Relaxed point defects in LuNiSi3 (I4mm)

Each is one defect in a periodic cell, named by the atoms that it adds and removes. Nearby atoms may have rearranged, and its site needn't be the most stable one. Unless it was free, the lattice is the bulk crystal's, which may come from another functional.

One interstitial H atom (HLu2Ni2Si6), relaxed in r2SCAN with the lattice free:
11
Lattice="2.2141 -2.0489 -4.7044 -1.9831 1.9943 -4.586 4.1947 4.0396 -0.0709" pbc="T T T"
Si 2.538 2.011 -8.63
Ni 0.255 0.026 -6.152
Lu 2.3 1.962 -4.756
Lu 2.178 -1.82 -4.661
Si -0.004 0.075 -3.958
H 2.75 0.053 -3.781
Si 4.32 1.959 -2.562
Si 0.131 2.105 -2.464
Si 2.291 4.076 -2.508
Si 1.728 0.046 -2.345
Ni 2.279 2.037 -1.559
